Relaxed structures: Pm-3m HfIr3(100) on Fd-3m TiW(100) [bcc (100)]

5 cells of HfIr3(100) on 4 of TiW(100), with [02-1] along [011]; the film is strained by +2.1% and +2.1% in the plane and −1.6% along its normal. The learned potential PET-MAD placed the film on the substrate, for up to three pairs of terminations. DFT then relaxed up to 6 Å on each side of the interface, with the rest of the substrate held and the rest of the film rigid, and the same atoms of each slab alone.

The interface (15 Hf, 45 Ir, 32 Ti and 32 W atoms), relaxed in r2SCAN+rVV10:
124
Lattice="8.9677 0 0 0 8.9677 0 0 0 35.84" pbc="T T F"
Ti 2.248 0.001 6.58
Ti 6.732 0.001 6.58
Ti 2.248 4.485 6.58
Ti 6.732 4.485 6.58
W 4.483 2.241 6.829
W 8.967 2.241 6.829
W 4.483 6.725 6.829
W 8.967 6.725 6.829
Ti 2.242 2.241 8.16
Ti 6.726 2.241 8.16
W 0 4.483 8.179
W 4.484 4.483 8.179
Ti 2.242 6.724 8.16
Ti 6.726 6.724 8.16
W 0 8.966 8.179
W 4.484 8.966 8.179
Ti 4.481 2.242 9.75
Ti 8.965 2.242 9.75
Ti 4.481 6.726 9.75
Ti 8.965 6.726 9.75
W 2.242 -0.001 9.789
W 6.726 -0.001 9.789
W 2.242 4.483 9.789
W 6.726 4.483 9.789
Ti 0 0 11.358
Ti 4.484 0 11.358
W 2.242 2.242 11.358
W 6.726 2.242 11.358
Ti 0 4.484 11.358
Ti 4.484 4.484 11.358
W 2.242 6.726 11.358
W 6.726 6.726 11.358
Ti 6.73 0 12.94
W 4.483 2.246 12.93
W 8.962 2.246 12.929
Ti 2.234 4.484 12.938
Ti 6.729 4.484 12.938
W -0.001 6.722 12.934
W 4.488 6.718 12.929
Ti 2.239 8.966 12.918
W 4.498 0.009 14.497
W 0.007 4.474 14.541
W 4.473 4.484 14.532
W 8.949 8.959 14.509
Ti 2.268 2.255 14.554
Ti 6.675 2.255 14.58
Ti 2.196 6.713 14.553
Ti 6.794 6.711 14.595
W 2.244 0.015 16.038
Ti 0.014 2.215 15.982
Ti 4.476 6.731 15.96
W 2.238 4.477 16.139
W 6.728 4.487 16.125
W 6.72 8.961 16.11
Ti 4.483 2.266 16.214
Ti 8.958 6.704 16.235
W 2.096 6.771 17.547
W 2.461 2.198 17.633
W 6.658 2.209 17.559
W 6.805 6.743 17.614
Ti 4.483 8.55 17.841
Ti 8.943 0.379 17.852
Ti 0.089 3.993 17.939
Ti 4.365 4.931 17.933
Ir 6.679 8.931 19.29
Ir 2.188 4.447 19.363
Ir 3.941 0.944 19.639
Ir 4.952 3.371 19.587
Ir 8.328 5.454 19.631
Ir 0.398 7.854 19.577
Ir 1.199 1.799 19.698
Ir 3.131 7.064 19.74
Ir 7.602 2.671 19.778
Ir 5.72 6.212 19.77
Ir 8.434 0.799 21.521
Ir 1.29 6.192 21.548
Ir 4.867 8.053 21.538
Hf 5.771 1.683 21.621
Ir 3.043 2.661 21.553
Hf 0.414 3.604 21.612
Ir 6.641 4.425 21.55
Hf 3.932 5.237 21.605
Hf 7.538 7.184 21.626
Hf 2.153 8.911 21.577
Ir 3.955 0.844 23.498
Ir 1.264 1.736 23.491
Ir 7.557 2.63 23.486
Ir 4.862 3.518 23.502
Ir 2.168 4.427 23.52
Ir 8.437 5.334 23.499
Ir 5.747 6.216 23.49
Ir 3.073 7.114 23.484
Ir 0.376 8.008 23.497
Ir 6.649 8.911 23.517
Ir 8.445 0.837 25.442
Hf 5.751 1.737 25.395
Ir 3.065 2.631 25.442
Hf 0.371 3.53 25.395
Ir 6.652 4.424 25.442
Hf 3.958 5.324 25.395
Ir 1.271 6.218 25.442
Hf 7.545 7.117 25.395
Ir 4.858 8.011 25.442
Hf 2.164 8.911 25.395
Ir 3.963 0.837 27.388
Ir 1.274 1.734 27.389
Ir 7.55 2.631 27.388
Ir 4.861 3.527 27.389
Ir 2.169 4.424 27.388
Ir 8.448 5.321 27.389
Ir 5.756 6.218 27.388
Ir 3.067 7.114 27.389
Ir 0.376 8.011 27.388
Ir 6.655 8.908 27.389
Ir 8.448 0.834 29.254
Hf 5.754 1.736 29.253
Ir 3.067 2.628 29.254
Hf 0.374 3.529 29.253
Ir 6.654 4.421 29.254
Hf 3.961 5.323 29.253
Ir 1.274 6.215 29.254
Hf 7.548 7.116 29.253
Ir 4.861 8.008 29.254
Hf 2.167 8.91 29.253

The strained slab of Pm-3m HfIr3(100) alone (15 Hf and 45 Ir atoms), relaxed in r2SCAN+rVV10:
60
Lattice="8.9677 0 0 0 8.9677 0 0 0 23.04" pbc="T T F"
Ir 3.962 0.834 6.769
Ir 1.273 1.731 6.769
Ir 7.549 2.628 6.769
Ir 4.86 3.524 6.769
Ir 2.168 4.422 6.769
Ir 8.447 5.318 6.769
Ir 5.755 6.215 6.769
Ir 3.066 7.111 6.769
Ir 0.375 8.009 6.769
Ir 6.653 8.905 6.769
Ir 8.446 0.834 8.564
Hf 5.756 1.732 8.596
Ir 3.066 2.628 8.564
Hf 0.375 3.525 8.596
Ir 6.653 4.421 8.563
Hf 3.962 5.319 8.596
Ir 1.272 6.215 8.564
Hf 7.549 7.112 8.596
Ir 4.859 8.009 8.564
Hf 2.169 8.906 8.596
Ir 3.962 0.835 10.539
Ir 1.272 1.732 10.539
Ir 7.549 2.628 10.539
Ir 4.859 3.525 10.539
Ir 2.168 4.422 10.539
Ir 8.446 5.319 10.539
Ir 5.755 6.215 10.539
Ir 3.065 7.113 10.539
Ir 0.375 8.009 10.539
Ir 6.652 8.906 10.539
Hf 5.753 1.734 12.417
Hf 0.372 3.527 12.417
Hf 3.959 5.321 12.417
Hf 7.546 7.114 12.417
Hf 2.166 8.908 12.417
Ir 8.447 0.834 12.463
Ir 3.066 2.627 12.463
Ir 6.653 4.421 12.463
Ir 1.273 6.214 12.463
Ir 4.86 8.008 12.463
Ir 3.964 0.834 14.41
Ir 1.276 1.73 14.411
Ir 7.551 2.627 14.41
Ir 4.863 3.524 14.411
Ir 2.171 4.421 14.41
Ir 8.45 5.317 14.411
Ir 5.758 6.214 14.41
Ir 3.069 7.111 14.411
Ir 0.377 8.008 14.41
Ir 6.656 8.904 14.411
Ir 8.45 0.831 16.276
Hf 5.756 1.732 16.274
Ir 3.069 2.624 16.276
Hf 0.375 3.526 16.274
Ir 6.656 4.418 16.276
Hf 3.962 5.32 16.274
Ir 1.275 6.211 16.276
Hf 7.55 7.113 16.274
Ir 4.862 8.005 16.276
Hf 2.169 8.907 16.274

The interface (15 Hf, 45 Ir, 32 Ti and 32 W atoms), relaxed in r2SCAN+rVV10:
124
Lattice="8.9677 0 0 0 8.9677 0 0 0 35.84" pbc="T T F"
Ti 2.248 0.001 6.52
Ti 6.732 0.001 6.52
Ti 2.248 4.485 6.52
Ti 6.732 4.485 6.52
W 4.483 2.241 6.769
W 8.967 2.241 6.769
W 4.483 6.725 6.769
W 8.967 6.725 6.769
Ti 2.242 2.241 8.1
Ti 6.726 2.241 8.1
W 0 4.483 8.119
W 4.484 4.483 8.119
Ti 2.242 6.724 8.1
Ti 6.726 6.724 8.1
W 0 8.966 8.119
W 4.484 8.966 8.119
W 2.242 -0.001 9.729
W 6.726 -0.001 9.729
Ti 4.481 2.242 9.69
Ti 8.965 2.242 9.69
W 2.242 4.483 9.729
W 6.726 4.483 9.729
Ti 4.481 6.726 9.69
Ti 8.965 6.726 9.69
Ti 0 0 11.298
Ti 4.484 0 11.298
W 2.242 2.242 11.298
W 6.726 2.242 11.298
Ti 0 4.484 11.298
Ti 4.484 4.484 11.298
W 2.242 6.726 11.298
W 6.726 6.726 11.298
Ti 2.244 0.002 12.864
Ti 6.728 0.002 12.876
W 4.484 2.239 12.854
W 8.965 2.234 12.869
Ti 2.243 4.486 12.865
Ti 6.729 4.485 12.882
W 0.004 6.732 12.854
W 4.491 6.738 12.868
W 4.503 4.509 14.444
W 8.957 4.468 14.446
W 4.472 0.036 14.474
Ti 2.228 2.231 14.476
Ti 6.767 2.22 14.52
Ti 2.261 6.746 14.476
Ti 6.695 6.755 14.517
W 0.02 8.941 14.476
W 2.247 0.007 16.043
Ti 4.416 2.353 15.98
W 2.249 4.49 15.975
Ti 0.076 6.629 15.982
W 6.731 0.004 16.083
Ti 8.946 2.122 16.113
W 6.733 4.489 16.056
Ti 4.516 6.857 16.104
W 1.89 2.303 17.541
W 6.623 2.253 17.537
W 2.615 6.682 17.541
W 6.834 6.727 17.538
Ti 4.271 0.546 17.714
Ti 0.044 4.529 17.681
Ti 4.462 4.46 17.678
Ti 0.229 8.43 17.72
Ir 2.257 0.015 19.421
Hf 8.5 1.052 19.825
Ir 5.824 1.791 19.821
Ir 0.489 3.609 19.834
Hf 6.74 4.499 19.776
Ir 4.028 5.392 19.831
Ir 7.66 7.209 19.814
Hf 4.985 7.951 19.829
Hf 3.21 2.694 19.901
Hf 1.306 6.304 19.904
Ir 6.744 0.016 21.651
Ir 4.032 0.865 21.678
Ir 1.389 1.758 21.672
Ir 7.628 2.72 21.684
Ir 4.976 3.615 21.694
Ir 2.259 4.5 21.681
Ir 8.507 5.386 21.694
Ir 5.857 6.281 21.684
Ir 3.128 7.242 21.673
Ir 0.484 8.136 21.678
Hf 8.536 0.916 23.638
Ir 5.846 1.796 23.641
Hf 3.161 2.702 23.633
Ir 0.474 3.598 23.643
Ir 4.043 5.403 23.643
Hf 1.356 6.3 23.632
Ir 7.64 7.205 23.642
Hf 4.95 8.086 23.638
Ir 2.259 0.016 23.655
Hf 6.742 4.501 23.659
Ir 6.742 0.016 25.552
Ir 4.052 0.914 25.552
Ir 1.362 1.81 25.552
Ir 7.639 2.708 25.552
Ir 4.949 3.603 25.552
Ir 2.259 4.501 25.552
Ir 8.536 5.397 25.552
Ir 5.846 6.295 25.552
Ir 3.155 7.19 25.552
Ir 0.465 8.088 25.552
Ir 2.258 0.016 27.521
Hf 8.537 0.917 27.471
Ir 5.845 1.81 27.521
Hf 3.156 2.711 27.471
Ir 0.464 3.603 27.521
Hf 6.744 4.505 27.471
Ir 4.051 5.397 27.521
Hf 1.363 6.298 27.471
Ir 7.638 7.19 27.521
Hf 4.95 8.092 27.471
Ir 6.748 0.013 29.304
Ir 4.052 0.913 29.304
Ir 1.368 1.807 29.304
Ir 7.639 2.706 29.304
Ir 4.955 3.6 29.304
Ir 2.258 4.5 29.304
Ir 8.542 5.394 29.304
Ir 5.845 6.293 29.304
Ir 3.161 7.187 29.304
Ir 0.465 8.087 29.304

The strained slab of Pm-3m HfIr3(100) alone (15 Hf and 45 Ir atoms), relaxed in r2SCAN+rVV10:
60
Lattice="8.9677 0 0 0 8.9677 0 0 0 23.04" pbc="T T F"
Ir 2.273 0.032 6.833
Hf 8.55 0.93 6.822
Ir 5.86 1.825 6.833
Hf 3.169 2.723 6.822
Ir 0.48 3.619 6.833
Hf 6.756 4.517 6.822
Ir 4.067 5.412 6.833
Hf 1.375 6.31 6.822
Ir 7.654 7.206 6.833
Hf 4.962 8.104 6.822
Ir 6.756 0.032 8.655
Ir 4.066 0.929 8.655
Ir 1.376 1.826 8.655
Ir 7.653 2.723 8.655
Ir 4.963 3.619 8.655
Ir 2.273 4.516 8.655
Ir 8.55 5.413 8.655
Ir 5.86 6.31 8.655
Ir 3.169 7.206 8.655
Ir 0.479 8.103 8.655
Ir 2.273 0.032 10.617
Hf 8.55 0.929 10.621
Ir 5.86 1.826 10.617
Hf 3.169 2.723 10.621
Ir 0.479 3.619 10.617
Hf 6.756 4.516 10.621
Ir 4.066 5.413 10.617
Hf 1.376 6.31 10.621
Ir 7.654 7.206 10.617
Hf 4.963 8.103 10.621
Ir 6.756 0.032 12.522
Ir 4.066 0.93 12.522
Ir 1.376 1.825 12.522
Ir 7.654 2.723 12.522
Ir 4.963 3.619 12.522
Ir 2.273 4.517 12.522
Ir 8.55 5.412 12.522
Ir 5.86 6.31 12.522
Ir 3.169 7.206 12.522
Ir 0.479 8.104 12.522
Hf 8.551 0.933 14.441
Hf 3.171 2.727 14.441
Hf 6.758 4.52 14.441
Hf 1.377 6.314 14.441
Hf 4.964 8.107 14.441
Ir 2.272 0.032 14.491
Ir 5.859 1.825 14.491
Ir 0.478 3.619 14.491
Ir 4.066 5.412 14.491
Ir 7.653 7.206 14.491
Ir 6.762 0.029 16.273
Ir 4.066 0.928 16.274
Ir 1.382 1.823 16.273
Ir 7.653 2.722 16.274
Ir 4.969 3.616 16.273
Ir 2.272 4.515 16.274
Ir 8.556 5.41 16.273
Ir 5.859 6.309 16.274
Ir 3.175 7.203 16.273
Ir 0.479 8.102 16.274
